Relaxed structures: I4/mcm W5Si3(110) on Pbam Bi2Al4O9(010)

4 cells of W5Si3(110) on 3 of Bi2Al4O9(010), with [001] along [101]; the film is strained by +1.9% and −3.8% in the plane and +0.7% along its normal. The learned potential PET-MAD placed the film on the substrate, for up to three pairs of terminations. DFT then relaxed up to 6 Å on each side of the interface, with the rest of the substrate held and the rest of the film rigid, and the same atoms of each slab alone.

The interface (60 Al, 30 Bi, 135 O, 48 Si and 80 W atoms), relaxed in r2SCAN+rVV10:
353
Lattice="5.6766 7.6954 0 -11.3532 7.6954 0 0 0 50.4" pbc="T T F"
Bi -0.104 1.95 7.219
Bi -5.781 9.645 7.219
Bi -0.104 9.645 7.219
O -4.005 2.85 7.465
O 1.671 2.85 7.465
O -4.005 10.545 7.465
O -1.239 3.17 8.393
O -6.915 10.865 8.393
O -1.239 10.865 8.393
Al -2.858 2.616 8.75
Al -8.535 10.312 8.75
Al -2.858 10.312 8.75
O 0.07 0.734 8.976
O -5.607 8.429 8.976
O 0.07 8.429 8.976
O -8.466 8.524 9.039
O -2.789 8.524 9.039
O 2.887 8.524 9.039
Al -9.864 7.62 9.904
Al -7.089 7.638 9.913
Al -4.187 7.62 9.904
Al -1.412 7.638 9.913
Al 1.49 7.62 9.904
Al 4.265 7.638 9.913
O -3.326 3.442 10.221
O 2.351 3.442 10.221
O -3.326 11.138 10.221
O -8.489 6.432 10.282
O -2.812 6.432 10.282
O 2.864 6.432 10.282
O -5.65 6.534 10.366
O 0.027 6.534 10.366
O -5.65 14.229 10.366
Bi 0.128 2.687 11.107
Al -2.91 4.877 11.122
Al 2.767 4.877 11.122
Bi -5.549 10.382 11.107
Bi 0.128 10.382 11.107
Al -2.91 12.573 11.122
O -9.907 8.617 11.459
O -7.085 8.629 11.45
O -4.23 8.617 11.459
O -1.408 8.629 11.45
O 1.446 8.617 11.459
O 4.269 8.629 11.45
O -1.446 4.781 12.149
O -7.122 12.477 12.149
O -1.446 12.477 12.149
O -4.291 4.856 12.24
O 1.386 4.856 12.24
O -4.29 12.552 12.24
Bi -5.738 6.415 12.507
Bi -0.061 6.415 12.507
Al -8.485 8.847 12.534
Al -2.809 8.847 12.534
Al 2.868 8.847 12.534
Bi -5.738 14.111 12.507
O -2.846 2.782 13.16
O -8.523 10.477 13.16
O -2.846 10.477 13.16
O 0 2.746 13.295
O -5.677 10.442 13.295
O 0 10.442 13.295
Al -4.199 3.848 13.849
Al -1.477 3.848 13.849
Al 1.477 3.848 13.849
O -8.515 7.695 13.849
O -2.838 7.695 13.849
O 2.838 7.695 13.849
Al -7.154 11.543 13.849
Al -4.199 11.543 13.849
Al -1.477 11.543 13.849
O -5.677 4.949 14.404
O 0 4.949 14.404
O -5.677 12.645 14.404
O -2.838 4.905 14.555
O 2.838 4.905 14.555
O -2.838 12.601 14.555
Bi 0 1.285 15.187
Al -8.515 6.551 15.163
Al -2.838 6.551 15.163
Al 2.838 6.551 15.163
Bi -5.677 8.98 15.187
Bi 0 8.98 15.187
O -1.421 2.874 15.519
O 1.421 2.874 15.519
O -7.098 10.569 15.519
O -4.256 10.569 15.519
O -1.421 10.569 15.519
O 1.421 10.569 15.519
O -7.098 6.722 16.23
O -4.256 6.722 16.23
O -1.421 6.722 16.23
O 1.421 6.722 16.23
O 4.256 6.722 16.23
O -4.256 14.417 16.23
Al -2.838 2.703 16.587
Bi -5.677 5.132 16.563
Bi 0 5.132 16.563
Al -8.515 10.398 16.587
Al -2.838 10.398 16.587
Bi -5.677 12.828 16.563
O -8.515 8.753 17.194
O -2.838 8.753 17.194
O 2.838 8.753 17.194
O 0 1.102 17.346
O -5.677 8.797 17.346
O 0 8.797 17.346
O -2.838 3.848 17.9
O 2.838 3.848 17.9
Al -9.876 7.695 17.9
Al -7.154 7.695 17.9
Al -4.199 7.695 17.9
Al -1.477 7.695 17.9
Al 1.477 7.695 17.9
Al 4.199 7.695 17.9
O -2.838 11.543 17.9
O -5.677 6.594 18.454
O 0 6.594 18.454
O -5.677 14.289 18.454
O -8.515 6.638 18.606
O -2.838 6.638 18.606
O 2.838 6.638 18.606
Bi 0 2.563 19.237
Al -2.838 4.992 19.213
Al 2.838 4.992 19.213
Bi -5.677 10.259 19.237
Bi 0 10.259 19.237
Al -2.838 12.688 19.213
O -1.421 0.974 19.57
O -9.932 8.669 19.57
O -7.098 8.669 19.57
O -4.256 8.669 19.57
O -1.421 8.669 19.57
O 1.421 8.669 19.57
O -7.098 4.821 20.281
O -4.256 4.821 20.281
O -1.421 4.821 20.281
O 1.421 4.821 20.281
O -7.098 12.517 20.281
O -4.256 12.517 20.281
Bi -5.677 6.411 20.614
Bi 0 6.411 20.614
Al -8.515 8.84 20.638
Al -2.838 8.84 20.638
Al 2.838 8.84 20.638
Bi -5.677 14.106 20.614
O -2.838 2.79 21.245
O -8.515 10.486 21.245
O -2.838 10.486 21.245
O 0 2.746 21.397
O -5.677 10.442 21.397
O 0 10.442 21.397
Al -4.199 3.848 21.951
Al -1.477 3.848 21.951
Al 1.477 3.848 21.951
O -8.515 7.695 21.951
O -2.838 7.695 21.951
O 2.838 7.695 21.951
Al -7.154 11.543 21.951
Al -4.199 11.543 21.951
Al -1.477 11.543 21.951
O -0.003 4.942 22.513
O -5.671 4.957 22.502
O -5.687 12.628 22.528
O 2.842 4.885 22.646
O -2.832 4.911 22.661
O -2.84 12.589 22.664
Al -8.544 6.548 23.226
Al 2.817 6.522 23.231
Al -2.837 6.549 23.254
Bi -5.584 8.991 23.31
Bi 0.01 9 23.294
Bi 0.02 1.332 23.406
O -7.086 10.425 23.503
O 1.448 10.55 23.622
O -1.403 10.572 23.617
O -1.45 2.908 23.698
O 1.423 2.989 23.723
O -4.194 10.579 23.714
O -7.109 6.773 24.241
O 1.409 6.645 24.35
O -9.934 6.828 24.283
O -1.455 6.818 24.338
O 4.229 6.758 24.272
O -4.221 6.753 24.38
Bi -0.1 4.996 24.676
Bi -5.708 5.081 24.706
Al -8.406 10.466 24.661
Al -2.885 2.772 24.795
Al -2.744 10.579 24.788
Bi -5.689 12.81 24.785
O 0.033 8.836 25.456
O 2.817 8.84 25.539
O -8.542 8.919 25.453
O -0.053 1.164 25.554
O -5.657 8.665 25.628
O -2.781 8.976 25.575
O -7.731 11.786 25.616
Al -7.21 7.693 25.84
O -3.016 4.09 25.945
Al 4.226 7.637 25.885
Al -10.01 7.686 25.909
Al 1.422 7.67 25.873
Al -4.111 7.783 25.865
Al -1.415 7.757 25.906
O -2.43 11.877 25.932
O -5.759 14.311 26.521
O -6.244 6.273 26.635
O 1.121 4.368 26.718
O 2.781 6.68 26.711
O -2.829 6.84 26.769
O -8.649 6.944 26.787
O -0.052 6.89 26.803
Al 2.795 4.909 26.855
Al -7.787 5.454 27.095
Al -2.951 5.145 27.312
Bi 0.403 5.472 28.412
O -1.648 4.62 28.482
O -4.215 5.364 28.543
O 3.022 4.479 28.568
O -2.263 13.008 28.848
Bi -4.875 8.426 29.018
Bi 3.609 8.207 29.06
O -4.803 13.961 29.393
W -4.124 5.849 30.324
W -8.607 6.127 30.347
Si -8.524 9.002 30.448
W -8.18 11.849 30.364
Si -5.674 12.827 30.395
Si -4.299 3.149 30.476
W -1.828 4.452 30.508
Si -1.37 7.206 30.503
W -10.973 7.844 30.617
W 1.173 8.245 30.631
W -0.997 9.758 30.7
W -6.088 10.289 30.713
W -2.23 2.024 31.502
W 0.935 2.745 31.529
W -6.182 4.632 31.544
W 0.505 5.688 31.465
W 3.683 6.518 31.474
W -6.537 7.639 31.453
W -3.355 8.466 31.493
W -3.718 11.548 31.575
Si 2.374 4.602 32.844
Si -8.034 5.827 32.85
W -2.121 6.153 32.842
Si -4.709 6.557 32.82
W -4.989 13.862 32.823
Si -0.506 0.78 32.864
Si -0.929 3.869 32.861
W -3.558 4.245 32.87
Si 1.929 7.681 32.897
W -9.22 8.081 32.854
W -0.692 8.065 32.913
Si -5.158 9.595 32.873
W -7.801 9.998 32.887
W 0.744 9.983 32.927
Si -1.91 10.34 32.899
W -6.396 11.933 32.926
W -2.265 1.926 34.243
W 0.865 2.703 34.229
W -6.26 4.611 34.216
W 0.568 5.762 34.225
W 3.699 6.557 34.246
W -6.514 7.681 34.23
W -3.383 8.475 34.245
W -3.691 11.535 34.212
Si -4.245 3.293 35.189
W -8.8 6.334 35.249
Si -1.427 7.098 35.18
Si -8.513 9.021 35.174
W -5.954 10.195 35.243
Si -5.654 12.92 35.183
W -1.71 4.424 35.258
W -3.981 5.972 35.257
W -11.062 7.911 35.251
W 1.142 8.265 35.291
W -1.127 9.81 35.278
W -8.238 11.74 35.274
Si -0.71 2.31 36.292
Si 0.71 4.234 36.283
Si -6.386 6.158 36.283
Si 2.128 6.158 36.292
Si -4.968 8.082 36.292
Si 3.548 8.082 36.283
Si -3.548 10.006 36.283
Si -2.129 11.93 36.292
W -3.12 2.501 37.304
W -5.395 4.043 37.303
W -0.282 6.348 37.304
W -2.557 7.891 37.303
W -7.378 8.272 37.304
W -9.652 9.815 37.303
W -4.539 12.12 37.304
W -6.814 13.663 37.303
Si -2.839 5.195 37.404
Si -9.934 7.119 37.404
Si 0 9.042 37.404
Si -7.096 10.966 37.404
W -0.58 0.78 38.335
W -0.839 3.841 38.333
W 2.258 4.627 38.335
W -7.935 5.764 38.333
W -4.838 6.551 38.335
W 1.999 7.688 38.333
W -5.096 9.612 38.333
W -1.999 10.399 38.335
Si -2.339 1.946 39.708
Si 0.914 2.671 39.707
W -3.551 4.234 39.675
Si -6.182 4.594 39.707
Si 0.5 5.793 39.708
W -2.132 6.156 39.676
Si 3.753 6.518 39.707
Si -6.596 7.717 39.708
W -9.228 8.079 39.676
W -0.713 8.081 39.675
Si -3.343 8.442 39.707
W -7.808 10.005 39.675
W 0.706 10.003 39.676
Si -3.758 11.565 39.708
W -6.389 11.927 39.676
W -4.97 13.853 39.675
W -0.535 0.757 41.101
W -0.89 3.865 41.105
W 2.303 4.604 41.101
W -7.986 5.789 41.105
W -4.792 6.528 41.101
W 1.949 7.713 41.105
W -5.147 9.637 41.105
W -1.954 10.376 41.101
W -5.393 4.035 42.046
W -2.555 7.883 42.046
W -9.651 9.807 42.046
W -6.812 13.655 42.046
W -3.125 2.506 42.051
Si -2.844 5.195 42.082
W -0.286 6.354 42.051
Si -9.94 7.119 42.082
W -7.382 8.278 42.051
Si -0.006 9.043 42.082
Si -7.102 10.967 42.082
W -4.544 12.126 42.051
Si -0.714 2.311 43.188
Si 0.71 4.23 43.179
Si -6.386 6.154 43.179
Si 2.125 6.159 43.188
Si -4.971 8.083 43.188
Si 3.548 8.078 43.179
Si -3.548 10.002 43.179
Si -2.133 11.931 43.188

The strained slab of I4/mcm W5Si3(110) alone (48 Si and 80 W atoms), relaxed in r2SCAN+rVV10:
128
Lattice="5.6766 7.6954 0 -11.3532 7.6954 0 0 0 25.92" pbc="T T F"
Si -4.255 3.279 6.539
Si -1.416 7.126 6.539
Si -8.512 9.051 6.539
Si -5.674 12.898 6.539
W -1.777 4.461 6.818
W -3.894 5.944 6.818
W -8.874 6.386 6.819
W -10.991 7.869 6.818
W 1.061 8.309 6.818
W -1.056 9.792 6.818
W -6.036 10.233 6.819
W -8.153 11.716 6.818
W -2.24 1.872 7.625
W 0.826 2.762 7.625
W -6.269 4.686 7.626
W 0.599 5.72 7.626
W 3.665 6.61 7.625
W -6.498 7.644 7.626
W -3.431 8.533 7.626
W -3.659 11.492 7.626
W -3.559 4.242 9.038
W -2.112 6.163 9.038
W -9.208 8.087 9.037
W -0.721 8.089 9.038
W -7.817 10.013 9.038
W 0.726 10.011 9.038
W -6.37 11.935 9.037
W -4.979 13.861 9.038
Si -0.475 0.772 9.057
Si -0.938 3.862 9.057
Si 2.363 4.619 9.057
Si -8.034 5.785 9.056
Si -4.733 6.544 9.057
Si 1.9 7.709 9.057
Si -5.196 9.633 9.056
Si -1.895 10.391 9.057
W -2.269 1.921 10.369
W 0.855 2.712 10.369
W -6.241 4.636 10.369
W 0.57 5.769 10.369
W 3.693 6.56 10.369
W -6.526 7.693 10.368
W -3.403 8.484 10.369
W -3.688 11.54 10.368
Si -4.255 3.279 11.343
Si -1.417 7.127 11.343
Si -8.513 9.05 11.343
Si -5.674 12.898 11.343
W -1.703 4.425 11.425
W -3.969 5.981 11.426
W -8.799 6.349 11.425
W -11.065 7.905 11.426
W 1.135 8.273 11.425
W -1.131 9.829 11.426
W -5.96 10.197 11.425
W -8.226 11.752 11.426
Si -0.708 2.317 12.448
Si 0.712 4.241 12.439
Si -6.384 6.165 12.439
Si 2.131 6.165 12.448
Si -4.965 8.089 12.448
Si 3.55 8.089 12.439
Si -3.545 10.013 12.439
Si -2.127 11.937 12.448
W -3.118 2.508 13.461
W -5.393 4.05 13.46
W -0.28 6.356 13.461
W -2.554 7.898 13.46
W -7.375 8.279 13.461
W -9.65 9.822 13.46
W -4.537 12.127 13.461
W -6.812 13.67 13.46
Si -2.836 5.202 13.56
Si -9.932 7.126 13.56
Si 0.002 9.049 13.56
Si -7.094 10.973 13.56
W -0.578 0.787 14.492
W -0.837 3.848 14.49
W 2.26 4.634 14.492
W -7.933 5.771 14.49
W -4.835 6.558 14.492
W 2.002 7.695 14.49
W -5.094 9.619 14.49
W -1.997 10.406 14.492
W -3.549 4.24 15.831
W -2.13 6.163 15.832
W -9.225 8.086 15.832
W -0.71 8.088 15.831
W -7.806 10.012 15.831
W 0.709 10.01 15.832
W -6.387 11.934 15.832
W -4.968 13.86 15.831
Si -2.336 1.953 15.865
Si 0.916 2.678 15.863
Si -6.179 4.601 15.863
Si 0.502 5.8 15.865
Si 3.755 6.525 15.863
Si -6.594 7.724 15.865
Si -3.341 8.449 15.863
Si -3.755 11.572 15.865
W -0.533 0.764 17.257
W -0.887 3.872 17.262
W 2.306 4.611 17.257
W -7.983 5.796 17.262
W -4.79 6.535 17.257
W 1.951 7.72 17.262
W -5.145 9.644 17.262
W -1.952 10.383 17.257
W -3.122 2.514 18.208
W -5.391 4.042 18.203
Si -2.842 5.202 18.238
W -0.284 6.361 18.208
Si -9.938 7.126 18.238
W -2.553 7.89 18.203
W -7.38 8.285 18.208
Si -0.003 9.05 18.238
W -9.648 9.814 18.203
Si -7.099 10.974 18.238
W -4.541 12.133 18.208
W -6.81 13.662 18.203
Si -0.711 2.318 19.345
Si 0.712 4.237 19.336
Si -6.384 6.161 19.336
Si 2.127 6.166 19.345
Si -4.969 8.09 19.345
Si 3.55 8.085 19.336
Si -3.546 10.009 19.336
Si -2.13 11.938 19.345

The interface (60 Al, 30 Bi, 135 O, 48 Si and 80 W atoms), relaxed in r2SCAN+rVV10:
353
Lattice="5.6766 7.6954 0 -11.3532 7.6954 0 0 0 50.4" pbc="T T F"
Bi -0.104 1.95 7.159
Bi -5.781 9.645 7.159
Bi -0.104 9.645 7.159
O -4.005 2.85 7.405
O 1.671 2.85 7.405
O -4.005 10.545 7.405
O -1.239 3.17 8.332
O -6.915 10.865 8.332
O -1.239 10.865 8.332
Al -2.858 2.616 8.69
Al -8.535 10.312 8.69
Al -2.858 10.312 8.69
O 0.07 0.734 8.916
O -5.607 8.429 8.916
O 0.07 8.429 8.916
O -8.466 8.524 8.978
O -2.789 8.524 8.978
O 2.887 8.524 8.978
Al -9.864 7.62 9.844
Al -4.187 7.62 9.844
Al 1.49 7.62 9.844
Al -7.089 7.638 9.853
Al -1.412 7.638 9.853
Al 4.265 7.638 9.853
O -3.326 3.442 10.161
O 2.351 3.442 10.161
O -8.489 6.432 10.222
O -2.812 6.432 10.222
O 2.864 6.432 10.222
O -3.326 11.138 10.161
O -5.65 6.534 10.305
O 0.027 6.534 10.305
O -5.65 14.229 10.305
Bi 0.128 2.687 11.047
Bi -5.549 10.382 11.047
Bi 0.128 10.382 11.047
Al -2.91 4.877 11.062
Al 2.767 4.877 11.062
Al -2.91 12.573 11.062
O -9.907 8.617 11.399
O -7.085 8.629 11.39
O -4.23 8.617 11.399
O -1.408 8.629 11.39
O 1.446 8.617 11.399
O 4.269 8.629 11.39
O -1.446 4.781 12.088
O -7.122 12.477 12.088
O -1.446 12.477 12.088
O -4.291 4.856 12.18
O 1.386 4.856 12.18
O -4.29 12.552 12.18
Bi -5.738 6.415 12.447
Bi -0.061 6.415 12.447
Bi -5.738 14.111 12.447
Al -8.485 8.847 12.474
Al -2.809 8.847 12.474
Al 2.868 8.847 12.474
O -2.846 2.782 13.1
O -8.523 10.477 13.1
O -2.846 10.477 13.1
O 0 2.746 13.235
O -5.677 10.442 13.235
O 0 10.442 13.235
Al -4.199 3.848 13.789
Al -1.477 3.848 13.789
Al 1.477 3.848 13.789
O -8.515 7.695 13.789
O -2.838 7.695 13.789
O 2.838 7.695 13.789
Al -7.154 11.543 13.789
Al -4.199 11.543 13.789
Al -1.477 11.543 13.789
O -5.677 4.949 14.343
O 0 4.949 14.343
O -5.677 12.645 14.343
O -2.838 4.905 14.495
O 2.838 4.905 14.495
O -2.838 12.601 14.495
Bi 0 1.285 15.126
Al -8.515 6.551 15.102
Al -2.838 6.551 15.102
Al 2.838 6.551 15.102
Bi -5.677 8.98 15.126
Bi 0 8.98 15.126
O -1.421 2.874 15.459
O 1.421 2.874 15.459
O -7.098 10.569 15.459
O -4.256 10.569 15.459
O -1.421 10.569 15.459
O 1.421 10.569 15.459
O -7.098 6.722 16.17
O -4.256 6.722 16.17
O -1.421 6.722 16.17
O 1.421 6.722 16.17
O 4.256 6.722 16.17
O -4.256 14.417 16.17
Al -2.838 2.703 16.527
Bi -5.677 5.132 16.503
Bi 0 5.132 16.503
Al -8.515 10.398 16.527
Al -2.838 10.398 16.527
Bi -5.677 12.828 16.503
O -8.515 8.753 17.134
O -2.838 8.753 17.134
O 2.838 8.753 17.134
O 0 1.102 17.286
O -5.677 8.797 17.286
O 0 8.797 17.286
O -2.838 3.848 17.84
O 2.838 3.848 17.84
Al -9.876 7.695 17.84
Al -7.154 7.695 17.84
Al -4.199 7.695 17.84
Al -1.477 7.695 17.84
Al 1.477 7.695 17.84
Al 4.199 7.695 17.84
O -2.838 11.543 17.84
O -5.677 6.594 18.394
O 0 6.594 18.394
O -5.677 14.289 18.394
O -8.515 6.638 18.546
O -2.838 6.638 18.546
O 2.838 6.638 18.546
Bi 0 2.563 19.177
Al -2.838 4.992 19.153
Al 2.838 4.992 19.153
Bi -5.677 10.259 19.177
Bi 0 10.259 19.177
Al -2.838 12.688 19.153
O -1.421 0.974 19.51
O -9.932 8.669 19.51
O -7.098 8.669 19.51
O -4.256 8.669 19.51
O -1.421 8.669 19.51
O 1.421 8.669 19.51
O -7.098 4.821 20.221
O -4.256 4.821 20.221
O -1.421 4.821 20.221
O 1.421 4.821 20.221
O -7.098 12.517 20.221
O -4.256 12.517 20.221
Bi -5.677 6.411 20.553
Bi 0 6.411 20.553
Al -8.515 8.84 20.578
Al -2.838 8.84 20.578
Al 2.838 8.84 20.578
Bi -5.677 14.106 20.553
O -2.838 2.79 21.185
O -8.515 10.486 21.185
O -2.838 10.486 21.185
O 0 2.746 21.336
O -5.677 10.442 21.336
O 0 10.442 21.336
Al -4.199 3.848 21.891
Al -1.477 3.848 21.891
Al 1.477 3.848 21.891
O -8.515 7.695 21.891
O -2.838 7.695 21.891
O 2.838 7.695 21.891
Al -7.154 11.543 21.891
Al -4.199 11.543 21.891
Al -1.477 11.543 21.891
O -5.668 4.939 22.475
O 0.001 4.935 22.466
O -5.682 12.637 22.452
O -2.832 4.904 22.581
O 2.839 4.894 22.586
O -2.843 12.59 22.587
Al -8.538 6.535 23.169
Al -2.823 6.538 23.175
Al 2.848 6.532 23.172
Bi -5.655 8.963 23.177
Bi -0.023 9.037 23.287
Bi 0.026 1.347 23.395
O -7.117 10.44 23.446
O -4.253 10.519 23.512
O -4.248 2.904 23.613
O -1.447 10.617 23.625
O -1.452 2.94 23.683
O 1.454 2.989 23.714
O -7.118 6.682 24.236
O -9.909 6.837 24.233
O 4.252 6.779 24.212
O -4.229 6.694 24.255
O 1.434 6.675 24.281
O -1.44 6.771 24.267
Bi -0.03 5.014 24.615
Bi -5.657 5.057 24.632
Al -8.372 10.452 24.682
Al -2.919 10.511 24.674
Bi -5.63 12.752 24.712
Al -2.887 2.814 24.795
O -5.692 8.796 25.376
O 0.008 8.835 25.433
O -2.855 8.904 25.427
O -0.011 1.156 25.538
O -8.515 8.874 25.48
O 2.833 8.865 25.496
O -7.653 11.733 25.675
O -3.224 11.846 25.748
Al 4.261 7.63 25.813
Al -7.142 7.662 25.762
Al -4.241 7.704 25.787
Al -1.47 7.733 25.827
Al 1.446 7.684 25.811
Al -9.936 7.655 25.868
O -3.076 4.108 25.985
O -5.67 6.672 26.498
O -5.692 14.303 26.468
O -0.045 6.831 26.648
O 2.827 6.712 26.661
O -8.503 6.786 26.743
O -2.843 6.859 26.72
O 1.305 4.318 26.784
Al 2.952 4.947 26.912
Al -3.097 12.766 27.218
Al -2.959 5.201 27.349
O -1.65 12.129 28.071
Bi 0.39 5.491 28.267
O -4.371 12.668 28.44
O -1.628 4.777 28.483
O 3.382 4.898 28.699
O -4.115 5.468 28.73
Bi -5.935 6.778 28.752
Bi 4.458 8.223 28.948
Si -1.43 11.752 29.637
Si 0.341 2.559 29.689
Si -4.051 8.452 29.659
Si 2.877 6.115 29.782
Si -4.643 12.886 30.031
W -3.368 6.01 30.567
Si -3.525 3.236 30.671
W -1.141 4.51 30.659
Si -0.6 7.25 30.687
W -10.174 7.918 30.748
Si -7.686 9.11 30.666
W -7.344 11.78 30.704
W -7.953 6.426 30.823
W 1.924 8.3 30.755
W -0.26 9.87 30.811
W -5.202 10.317 30.834
W -1.462 1.985 31.588
W 4.672 6.58 31.563
W 1.734 2.828 31.691
W -5.442 4.734 31.665
W 1.302 5.749 31.714
W -5.685 7.74 31.7
W -2.56 8.54 31.704
W -2.933 11.55 31.651
Si 0.33 0.858 33.027
Si -0.153 3.885 33.02
W -2.765 4.3 33.025
Si 3.215 4.686 33.033
W -1.295 6.195 33.039
Si -3.891 6.575 33.035
Si 2.776 7.77 33.014
W -5.549 12.001 33.036
W -4.174 13.924 33.006
Si -7.224 5.834 33.093
W -8.377 8.134 33.071
W 0.114 8.115 33.095
Si -4.353 9.696 33.086
W -6.984 10.069 33.095
W 1.528 10.053 33.098
Si -1.114 10.41 33.069
W -1.456 1.973 34.395
W 1.676 2.763 34.407
W -5.422 4.679 34.386
W 1.395 5.836 34.399
W 4.501 6.622 34.376
W -5.698 7.748 34.399
W -2.58 8.529 34.407
W -2.881 11.606 34.409
Si -4.865 12.97 35.339
Si -3.422 3.349 35.358
W -0.887 4.488 35.448
W -7.982 6.412 35.448
Si -0.617 7.165 35.358
W 1.952 8.336 35.448
Si -7.7 9.097 35.369
W -5.144 10.259 35.448
W -3.161 6.03 35.45
W -10.256 7.954 35.45
W -0.322 9.877 35.45
W -7.418 11.801 35.45
Si 0.104 2.373 36.467
Si 1.524 4.297 36.459
Si -5.572 6.221 36.459
Si 2.942 6.221 36.467
Si -4.154 8.145 36.467
Si 4.362 8.145 36.459
Si -2.734 10.068 36.459
Si -1.316 11.992 36.467
W -2.307 2.563 37.48
W -4.581 4.106 37.479
W 0.532 6.411 37.48
W -1.743 7.954 37.479
W -6.564 8.335 37.48
W -8.839 9.878 37.479
W -3.726 12.183 37.48
W -6.001 13.725 37.479
Si -2.025 5.257 37.579
Si -9.12 7.181 37.579
Si 0.814 9.105 37.579
Si -6.282 11.029 37.579
W 0.237 0.844 38.514
W -0.028 3.901 38.512
W 3.075 4.691 38.514
W -7.124 5.825 38.512
W -4.021 6.615 38.514
W 2.81 7.749 38.512
W -4.285 9.673 38.512
W -1.182 10.463 38.514
Si -1.547 1.98 39.867
Si 1.752 2.762 39.867
W -2.735 4.301 39.855
Si -5.344 4.686 39.867
Si 1.291 5.828 39.867
W -1.321 6.216 39.856
Si 4.59 6.61 39.867
Si -5.805 7.752 39.867
W -8.417 8.14 39.856
W 0.103 8.148 39.855
Si -2.506 8.534 39.867
W -6.993 10.072 39.855
W 1.517 10.063 39.856
Si -2.966 11.599 39.867
W -5.578 11.987 39.856
W -4.155 13.92 39.855
W 0.305 0.903 41.28
W -0.099 3.846 41.277
W 3.144 4.751 41.28
W -7.195 5.77 41.277
W -3.952 6.675 41.28
W 2.739 7.694 41.277
W -4.357 9.617 41.277
W -1.114 10.522 41.28
W -2.331 2.52 42.176
W -4.562 4.15 42.176
W 0.507 6.367 42.176
W -1.724 7.998 42.176
W -6.589 8.291 42.176
W -8.82 9.922 42.176
W -3.751 12.139 42.176
W -5.981 13.77 42.176
Si -2.028 5.256 42.296
Si -9.124 7.179 42.296
Si 0.81 9.103 42.296
Si -6.285 11.027 42.296
Si 1.519 4.297 43.249
Si -5.577 6.221 43.249
Si 4.357 8.145 43.249
Si -2.739 10.069 43.249

The strained slab of I4/mcm W5Si3(110) alone (48 Si and 80 W atoms), relaxed in r2SCAN+rVV10:
128
Lattice="5.6766 7.6954 0 -11.3532 7.6954 0 0 0 26.88" pbc="T T F"
Si 0.09 2.389 6.676
Si 2.928 6.237 6.676
Si -4.168 8.161 6.676
Si -1.329 12.008 6.676
Si -3.458 3.35 7.561
Si -0.62 7.198 7.561
Si -7.715 9.122 7.561
Si -4.877 12.97 7.561
W -0.908 4.458 7.751
W -3.171 6.092 7.751
W -8.003 6.382 7.751
W -10.266 8.016 7.752
W 1.931 8.305 7.751
W -0.332 9.94 7.752
W -5.165 10.229 7.751
W -7.428 11.864 7.751
W -1.513 1.908 8.622
W 1.693 2.871 8.622
W -5.403 4.794 8.622
W 1.325 5.755 8.622
W 4.532 6.718 8.622
W -5.771 7.679 8.622
W -2.564 8.642 8.622
W -2.932 11.527 8.622
Si 0.331 0.851 10.043
Si -0.15 3.927 10.042
W -2.76 4.312 10.023
Si 3.169 4.699 10.043
Si -7.246 5.851 10.042
W -1.318 6.238 10.023
Si -3.927 6.623 10.043
Si 2.688 7.774 10.042
W -8.413 8.162 10.023
W 0.078 8.16 10.023
Si -4.408 9.698 10.042
W -7.017 10.084 10.023
W 1.521 10.086 10.023
Si -1.089 10.47 10.043
W -5.575 12.01 10.023
W -4.179 13.931 10.023
W -1.472 1.996 11.366
W 1.653 2.783 11.366
W -5.443 4.707 11.366
W 1.366 5.843 11.366
W 4.491 6.63 11.366
W -5.729 7.767 11.366
W -2.605 8.554 11.366
W -2.891 11.615 11.366
Si -3.458 3.351 12.326
Si -0.619 7.199 12.326
Si -7.715 9.123 12.326
Si -4.877 12.97 12.326
W -0.901 4.504 12.423
W -3.175 6.046 12.425
W -7.997 6.428 12.423
W -10.271 7.97 12.425
W 1.937 8.352 12.423
W -0.337 9.893 12.425
W -5.159 10.276 12.423
W -7.433 11.817 12.425
Si 0.089 2.389 13.442
Si 1.509 4.313 13.433
Si -5.587 6.237 13.433
Si 2.928 6.237 13.442
Si -4.168 8.161 13.442
Si 4.348 8.161 13.433
Si -2.748 10.084 13.433
Si -1.33 12.008 13.442
W -2.321 2.58 14.455
W -4.596 4.122 14.454
W 0.517 6.427 14.455
W -1.758 7.97 14.454
W -6.579 8.351 14.455
W -8.853 9.894 14.454
W -3.74 12.199 14.455
W -6.015 13.741 14.454
Si -2.039 5.274 14.554
Si -9.135 7.197 14.554
Si 0.799 9.121 14.554
Si -6.297 11.045 14.554
W 0.222 0.86 15.488
W -0.043 3.917 15.487
W 3.061 4.707 15.488
W -7.138 5.841 15.487
W -4.035 6.631 15.488
W 2.796 7.765 15.487
W -4.3 9.689 15.487
W -1.197 10.479 15.488
Si -1.562 1.996 16.842
Si 1.737 2.778 16.842
W -2.75 4.317 16.83
Si -5.359 4.702 16.842
Si 1.277 5.844 16.842
W -1.335 6.232 16.83
Si 4.575 6.626 16.842
Si -5.819 7.768 16.842
W -8.431 8.156 16.83
W 0.088 8.164 16.83
Si -2.52 8.55 16.842
W -7.007 10.088 16.83
W 1.503 10.08 16.83
Si -2.981 11.615 16.842
W -5.593 12.003 16.83
W -4.169 13.936 16.83
W 0.291 0.919 18.254
W -0.114 3.862 18.252
W 3.129 4.767 18.254
W -7.21 5.786 18.252
W -3.966 6.691 18.254
W 2.724 7.71 18.252
W -4.371 9.633 18.252
W -1.128 10.539 18.254
W -2.346 2.536 19.151
W -4.577 4.167 19.151
W 0.492 6.383 19.151
W -1.738 8.014 19.151
W -6.603 8.307 19.151
W -8.834 9.938 19.151
W -3.765 12.155 19.151
W -5.996 13.786 19.151
Si -2.043 5.272 19.271
Si -9.138 7.196 19.271
Si 0.796 9.119 19.271
Si -6.3 11.043 19.271
Si 1.504 4.313 20.224
Si -5.592 6.237 20.224
Si 4.343 8.161 20.224
Si -2.753 10.085 20.224
